Relaxed crystal structures

Nd2Ga2Ge (Cmcm), relaxed in r2SCAN:
{"group": "Cmcm", "cell": {"a": 4.141, "b": 25.99, "c": 4.36}, "sites": [["Nd", "4c", 0, 0.0722, 0.25], ["Nd", "4c", 0, 0.7036, 0.25], ["Ga", "4c", 0, 0.3834, 0.25], ["Ga", "4c", 0, 0.4774, 0.25], ["Ge", "4c", 0, 0.826, 0.25]]}

PrGeSi (I41md), relaxed in r2SCAN:
{"group": "I4_1md", "cell": {"a": 4.259, "c": 14.77}, "sites": [["Pr", "4a", 0, 0, 0], ["Si", "4a", 0, 0, 0.4165], ["Ge", "4a", 0, 0, 0.5827]]}

Ni6ZnSn (Fm-3m), relaxed in r2SCAN:
{"group": "Fm-3m", "cell": {"a": 7.239}, "sites": [["Ni", "24d", 0, 0.25, 0.25], ["Zn", "4a", 0, 0, 0], ["Sn", "4b", 0.5, 0.5, 0.5]]}

Sc3TiN4 (Cmmm), relaxed in PBEsol:
{"group": "Cmmm", "cell": {"a": 6.218, "b": 8.766, "c": 3.1}, "sites": [["Sc", "2a", 0, 0, 0], ["Sc", "4f", 0.25, 0.25, 0.5], ["Ti", "2b", 0.5, 0, 0], ["N", "4h", 0.2603, 0, 0.5], ["N", "4i", 0, 0.2562, 0]]}
